Relaxed structures from a DFT study of a Si dangling bond (backed by three Si) near the interface of Al2O3 on Si(001)

They can include metastable forms and reference structures, such as a clean host or a free molecule. Learned potentials proposed many of the starting structures, and made any amorphous part.

A reaction's end (Al54H5O93Si104, net moment 1 μB), relaxed in HSE06:
256
Lattice="10.8885 0 0 0 10.8885 0 0.0498 0.3116 31.9149" pbc="T T T"
O 1.422 4.233 0.091
O 4.027 7.098 0.134
Si 0.215 5.293 0.545
Si 5.093 5.92 0.538
Si 5.992 10.439 0.519
Si 8.368 2.584 0.555
Si 10.7 0.466 0.69
Si 2.543 3.191 0.732
Si 3.026 8.251 0.734
Si 7.719 8.815 0.803
Si 1.37 6.959 1.826
Si 6.863 1.348 1.851
Si 9.547 4.17 1.896
Si 6.791 6.964 1.867
Si 9.523 9.729 1.933
Si 1.418 1.56 1.996
Si 4.1 4.347 1.998
Si 4.294 9.684 2.011
Si 5.513 2.848 3.165
Si 8.195 5.594 3.188
Si 0.041 8.319 3.202
Si 2.834 0.161 3.255
Si 10.881 2.869 3.346
Si 2.702 5.666 3.327
Si 8.203 0.16 3.368
Si 5.528 8.277 3.384
Si 4.154 1.546 4.61
Si 6.847 4.223 4.565
Si 9.552 6.966 4.578
Si 1.417 9.682 4.577
Si 9.555 1.521 4.712
Si 1.377 4.256 4.659
Si 4.093 6.97 4.691
Si 6.878 9.65 4.71
Si 0.066 0.137 5.978
Si 5.49 0.166 5.996
Si 2.768 2.884 5.976
Si 8.185 2.907 6.005
Si 0.018 5.624 5.986
Si 5.484 5.572 5.961
Si 2.744 8.347 6.003
Si 8.241 8.295 6.023
Si 1.412 1.508 7.341
Si 4.129 4.235 7.334
Si 6.844 6.932 7.344
Si 6.846 1.527 7.366
Si 9.558 4.259 7.356
Si 1.393 6.975 7.356
Si 4.115 9.695 7.355
Si 9.604 9.677 7.351
Si 2.756 0.151 8.716
Si 8.236 0.154 8.697
Si 0.034 2.872 8.692
Si 5.475 2.892 8.706
Si 2.777 5.601 8.688
Si 8.206 5.603 8.723
Si 0.053 8.335 8.721
Si 5.485 8.316 8.693
Si 4.121 1.519 10.044
Si 1.405 4.238 10.034
Si 6.87 9.674 10.042
Si 9.574 1.513 10.091
Si 6.848 4.236 10.071
Si 4.137 6.949 10.07
Si 9.567 6.991 10.059
Si 1.398 9.684 10.098
Si 5.526 0.185 11.365
Si 2.745 2.856 11.39
Si 8.179 2.864 11.44
Si 0.048 5.621 11.37
Si 5.537 5.62 11.442
Si 2.764 8.301 11.422
Si 8.213 8.329 11.442
Si 0.033 0.148 11.477
Si 4.164 4.184 12.693
Si 9.544 4.297 12.705
Si 4.189 9.693 12.671
Si 1.407 1.526 12.813
Si 6.834 1.49 12.835
Si 1.385 6.938 12.781
Si 6.906 6.971 12.855
Si 9.525 9.688 12.851
Si 2.825 5.525 14.006
Si 10.843 2.947 14.055
Si 5.531 8.426 14.1
Si 2.863 10.998 14.058
Si 5.454 2.87 14.162
Si 8.28 5.577 14.223
Si 10.881 8.28 14.163
Si 8.154 0.153 14.27
Si 4.157 6.972 15.259
Si 1.442 4.197 15.357
Si 1.447 9.675 15.358
Si 9.501 1.661 15.515
Si 6.837 4.2 15.529
Si 4.106 1.481 15.553
Si 9.602 6.946 15.68
Si 6.773 9.689 15.708
Si 0.472 0.611 16.393
Si 2.16 2.289 16.557
Si 5.701 5.908 16.64
Si 2.677 8.136 16.61
Si 0.521 5.808 16.755
Si 7.958 2.73 17.037
Si 7.979 8.108 17.018
Si 5.603 0.438 17.082
O 1.571 7.022 17.142
O 6.857 6.918 17.273
O 6.974 1.385 17.498
H 0.164 0.322 17.822
H 4.924 5.357 17.766
O 3.592 8.71 17.796
O 2.18 2.358 18.219
O 0.444 5.044 18.203
O 8.522 8.759 18.385
O 8.286 3.346 18.467
O 5.204 0.38 18.716
Al 1.067 3.624 19.244
Al 1.612 0.852 19.277
O 1.488 10.031 19.283
Al 7.03 0.888 19.398
Al 3.731 8.261 19.452
O 8.786 0.605 19.599
O 2.502 4.665 19.603
O 5.428 7.602 19.617
O 0.347 2.05 19.68
O 5.412 4.696 19.827
Al 1.161 6.042 19.752
O 7.92 5.607 19.861
Al 8.647 9.631 19.926
O 2.245 7.472 19.995
Al 7.638 3.771 20.14
Al 6.259 6.145 20.052
O 10.691 7.198 20.094
O 6.585 2.293 20.308
Al 0.855 8.776 20.35
O 6.911 10.164 20.303
Al 4.449 0.212 20.398
O 2.904 1.054 20.489
Al 9.835 1.595 20.623
Al 3.906 4.42 20.582
O 0.28 4.669 20.57
Al 9.121 6.627 20.702
O 4.29 9.407 20.679
O 10.167 9.616 20.803
Al 6.027 8.72 20.959
O 8.076 8.101 21.079
O 9.072 3.124 21.154
O 4.141 3.025 21.631
O 6.12 6.595 21.797
O 5.235 0.727 21.91
O 10.616 0.919 22.035
Al 2.822 1.893 22.049
O 3.416 5.485 22.013
Al 5.86 2.492 22.058
O 6.937 4.046 22.052
Al 10.441 4.431 22.139
O 1.375 9.194 22.108
O 9.091 5.685 22.228
O 1.541 3.103 22.379
Al 10.644 10.024 22.511
O 6.218 9.131 22.725
Al 4.664 6.455 22.756
O 7.37 1.662 22.903
Al 8.207 8.433 22.885
Al 6.671 10.924 22.898
Al 8.332 3.112 22.96
Al 2.18 4.632 22.978
O 0.726 5.592 23.05
Al 7.229 5.565 23.098
O 3.985 7.957 23.245
O 9.997 8.291 23.175
O 8.353 10.207 23.24
O 2.177 0.873 23.314
O 10.079 3.158 23.427
Al 2.427 8.752 23.401
Al 0.439 1.798 23.494
Al 10.905 6.978 23.94
O 5.298 2.723 23.967
O 5.492 5.558 23.991
O 7.658 7.139 23.957
O 10.753 10.81 24.235
O 7.969 4.34 24.301
Al 4.981 9.168 24.26
O 2.992 4.136 24.443
O 5.731 10.817 24.483
O 1.468 7.824 24.567
Al 4.758 4.193 24.706
O 3.199 9.74 24.711
Al 9.139 10.468 24.823
Al 2.147 0.427 25.07
Al 5.086 1.411 25.082
O 1.055 2.042 25.279
O 10.273 6.134 25.353
Al 8.88 5.054 25.589
Al 7.401 7.672 25.649
O 5.705 8.279 25.626
O 3.454 1.553 25.671
O 8.57 9.03 25.675
Al 2.342 3.125 25.843
O 8.54 0.575 26.182
Al 2.004 8.428 26.188
O 7.737 6.088 26.442
O 1.449 10.212 26.436
O 4.513 4.329 26.482
O 5.878 1.991 26.566
O 1.862 4.869 26.612
O 3.474 7.424 26.749
O 9.878 4.21 26.807
Al 0.285 5.734 26.915
Al 3.422 5.691 27.06
Al 7.358 1.35 27.186
O 0.805 7.509 27.176
Al 8.237 9.749 27.33
Al 5.195 8.102 27.399
O 7.252 8.276 27.613
O 2.777 2.857 27.711
Al 4.746 2.851 27.684
Al 0.423 10.851 27.746
O 9.943 9.719 27.931
Al 9.678 2.972 27.995
O 7.971 2.629 28.176
Al 7.624 6.589 28.169
O 7.066 10.867 28.224
O 10.628 1.515 28.328
O 5.659 6.531 28.25
O 4.717 9.399 28.396
O 9.436 6.895 28.542
Al 10.645 8.133 28.469
O 0.51 5.229 28.679
O 4.45 1.339 28.793
Al 1.913 4.193 28.779
O 3.335 5.262 28.83
O 1.807 10.946 28.94
Al 2.721 1.54 28.951
O 5.621 3.767 28.958
Al 5.472 10.736 29.137
O 7.977 5.209 29.273
Al 5.012 5.387 29.412
Al 7.305 3.626 29.53
Al 9.821 5.406 29.618
O 9.909 3.505 29.679
O 1.659 2.715 29.852
O 0.553 8.614 29.866
H 6.817 7.861 30.075
Al 10.877 2.084 30.168
H 7.465 7.755 30.436
Al 1.4 9.953 30.384
O 5.721 10.893 30.858
O 0.414 0.458 31.045
O 5.496 5.554 31.038
O 7.545 3.171 31.16
O 10.288 6.001 31.176
O 2.6 9.603 31.519
H 3.38 2.863 31.559
O 9.79 1.999 31.897

A reaction's end (Al54H5O93Si104, net moment 1 μB), relaxed in HSE06:
256
Lattice="10.8885 0 0 0 10.8885 0 0.0498 0.3116 31.9149" pbc="T T T"
O 9.712 1.719 0.012
O 1.436 4.275 0.093
O 3.998 7.135 0.146
Si 5.884 10.195 0.19
H 6.277 0.764 0.323
Si 0.225 5.332 0.543
Si 5.079 5.965 0.529
Si 8.367 2.648 0.583
Si 7.76 8.769 0.635
Si 10.67 0.491 0.704
Si 2.547 3.222 0.729
Si 3.01 8.292 0.768
Si 1.359 6.999 1.843
Si 6.791 7.01 1.847
Si 9.56 4.225 1.904
Si 9.462 9.758 1.917
Si 1.417 1.588 1.983
Si 4.095 4.391 2
Si 4.343 9.741 1.979
Si 6.969 1.575 2.115
Si 2.865 0.21 3.228
Si 8.195 5.648 3.186
Si 0.021 8.374 3.196
Si 10.888 2.9 3.344
Si 5.499 2.974 3.273
Si 2.698 5.705 3.334
Si 8.23 0.178 3.434
Si 5.54 8.323 3.369
Si 4.148 1.588 4.632
Si 6.866 4.32 4.622
Si 9.553 7.012 4.584
Si 1.437 9.729 4.556
Si 9.595 1.551 4.738
Si 1.38 4.288 4.664
Si 4.108 7.016 4.682
Si 6.868 9.68 4.736
Si 0.111 0.176 5.995
Si 5.488 0.207 6.012
Si 2.767 2.923 5.995
Si 8.199 2.941 6.009
Si 0.02 5.66 5.986
Si 5.494 5.652 5.997
Si 8.247 8.333 6.039
Si 2.752 8.387 5.992
Si 4.141 4.279 7.339
Si 1.405 7.01 7.348
Si 1.432 1.546 7.37
Si 6.856 1.564 7.371
Si 9.568 4.292 7.363
Si 6.855 6.988 7.379
Si 4.116 9.729 7.362
Si 9.625 9.716 7.35
Si 2.769 0.182 8.735
Si 8.249 0.189 8.697
Si 0.041 2.906 8.705
Si 5.484 2.928 8.709
Si 2.783 5.636 8.69
Si 8.216 5.633 8.733
Si 0.065 8.366 8.72
Si 5.489 8.363 8.712
Si 1.416 4.27 10.04
Si 9.582 1.543 10.097
Si 4.137 1.551 10.051
Si 6.858 4.265 10.078
Si 4.144 6.979 10.075
Si 9.581 7.02 10.062
Si 1.406 9.711 10.104
Si 6.883 9.713 10.051
Si 5.539 0.217 11.373
Si 2.754 2.882 11.393
Si 8.185 2.889 11.445
Si 0.057 5.648 11.374
Si 5.543 5.646 11.444
Si 2.77 8.326 11.428
Si 8.222 8.354 11.443
Si 0.039 0.172 11.479
Si 4.174 4.207 12.695
Si 9.553 4.32 12.706
Si 4.199 9.717 12.67
Si 1.415 1.547 12.812
Si 6.844 1.516 12.844
Si 1.394 6.961 12.786
Si 6.915 6.992 12.854
Si 9.534 9.71 12.853
Si 2.831 5.542 14.007
Si 10.85 2.965 14.054
Si 5.537 8.443 14.097
Si 2.869 11.017 14.056
Si 5.46 2.892 14.166
Si 8.285 5.593 14.222
Si 10.888 8.298 14.163
Si 8.161 0.17 14.27
Si 4.165 6.987 15.257
Si 1.451 4.208 15.356
Si 1.457 9.688 15.355
Si 4.113 1.496 15.55
Si 9.509 1.675 15.512
Si 6.846 4.215 15.534
Si 9.611 6.957 15.675
Si 6.781 9.7 15.702
Si 0.479 0.623 16.387
Si 2.167 2.299 16.554
Si 5.706 5.922 16.64
Si 2.682 8.146 16.608
Si 0.527 5.816 16.753
Si 7.965 2.734 17.035
Si 7.988 8.116 17.007
Si 5.608 0.444 17.072
O 1.575 7.031 17.135
O 6.862 6.933 17.268
O 6.979 1.388 17.49
H 0.17 0.332 17.816
H 4.929 5.374 17.768
O 3.597 8.711 17.797
O 2.181 2.356 18.217
O 0.451 5.045 18.198
O 8.536 8.762 18.372
O 8.296 3.337 18.469
O 5.208 0.379 18.705
Al 1.066 3.615 19.238
Al 1.61 0.841 19.267
O 1.477 10.022 19.273
Al 7.034 0.878 19.387
Al 3.729 8.247 19.448
O 8.789 0.594 19.59
O 2.5 4.654 19.605
O 5.423 7.581 19.62
O 0.349 2.039 19.676
O 5.405 4.677 19.823
Al 1.16 6.029 19.751
O 7.915 5.588 19.855
Al 8.649 9.621 19.915
O 2.243 7.46 19.99
Al 7.64 3.753 20.139
Al 6.254 6.124 20.053
O 10.689 7.184 20.088
O 6.586 2.276 20.302
Al 0.851 8.764 20.341
O 6.913 10.151 20.284
Al 4.451 0.205 20.385
O 2.902 1.039 20.48
Al 9.838 1.579 20.617
Al 3.902 4.401 20.583
O 0.274 4.654 20.562
Al 9.12 6.607 20.692
O 4.292 9.4 20.663
O 10.163 9.602 20.798
Al 6.025 8.713 20.94
O 8.071 8.083 21.062
O 9.073 3.105 21.152
O 4.139 3.004 21.629
O 6.121 6.562 21.799
O 5.236 0.707 21.901
O 10.614 0.901 22.031
Al 2.818 1.871 22.045
O 6.936 4.02 22.045
O 3.412 5.461 22.017
Al 5.858 2.47 22.054
Al 10.438 4.408 22.131
O 1.371 9.179 22.097
O 9.091 5.661 22.216
O 1.538 3.083 22.376
Al 10.642 10.004 22.505
O 6.217 9.11 22.707
Al 4.663 6.431 22.756
O 7.368 1.639 22.899
Al 8.206 8.413 22.865
Al 6.667 10.903 22.895
Al 8.333 3.086 22.955
Al 2.175 4.61 22.981
O 0.72 5.569 23.047
Al 7.226 5.539 23.084
O 3.977 7.938 23.218
O 9.994 8.271 23.162
O 8.347 10.185 23.237
O 2.174 0.852 23.311
O 10.077 3.137 23.425
Al 2.416 8.724 23.39
Al 0.436 1.776 23.49
Al 10.895 6.955 23.931
O 7.677 7.108 23.933
O 5.29 2.689 23.966
O 5.489 5.526 23.988
Al 4.975 9.142 24.234
O 10.751 10.784 24.229
O 7.964 4.314 24.291
O 2.982 4.113 24.449
O 5.721 10.787 24.475
O 1.454 7.804 24.557
Al 4.752 4.161 24.7
O 3.187 9.705 24.706
Al 9.136 10.451 24.819
Al 2.134 0.393 25.067
Al 5.072 1.378 25.084
O 1.041 2.011 25.277
O 10.267 6.112 25.35
O 5.718 8.202 25.55
Al 8.877 5.025 25.576
Al 7.414 7.639 25.614
O 3.439 1.522 25.667
O 8.561 9.01 25.67
Al 2.332 3.084 25.842
O 8.541 0.567 26.171
Al 2.009 8.407 26.175
O 7.729 6.062 26.422
O 1.435 10.19 26.437
O 4.505 4.285 26.479
O 5.862 1.963 26.57
O 1.831 4.811 26.622
O 3.459 7.333 26.661
O 9.854 4.188 26.808
Al 0.269 5.715 26.917
Al 3.398 5.628 27.036
Al 7.35 1.328 27.177
O 0.808 7.488 27.174
Al 5.149 8.027 27.277
Al 8.22 9.716 27.323
O 7.232 8.251 27.617
O 2.775 2.825 27.719
Al 4.739 2.826 27.696
Al 0.41 10.837 27.745
O 9.928 9.702 27.926
Al 9.652 2.954 27.997
O 4.561 9.451 27.982
Al 7.607 6.565 28.142
O 7.946 2.601 28.193
O 5.636 6.519 28.224
O 7.025 10.826 28.176
O 10.61 1.504 28.329
O 9.425 6.876 28.521
Al 10.638 8.116 28.46
O 0.491 5.21 28.681
O 4.441 1.308 28.81
Al 1.895 4.173 28.767
O 3.318 5.241 28.815
Al 5.364 10.611 28.918
Al 2.708 1.522 28.967
O 5.604 3.755 28.973
O 1.781 10.936 28.957
O 7.95 5.209 29.28
Al 4.994 5.388 29.402
Al 7.292 3.618 29.548
Al 9.804 5.404 29.619
O 9.875 3.497 29.681
O 1.639 2.706 29.856
O 0.537 8.604 29.862
Al 10.854 2.082 30.167
Al 1.35 9.956 30.404
O 5.477 10.235 30.594
O 0.354 0.465 31.049
O 5.479 5.61 31.023
O 7.519 3.178 31.19
O 10.286 6.006 31.169
H 8.353 8.625 31.237
H 3.387 2.905 31.55
O 2.52 9.64 31.577
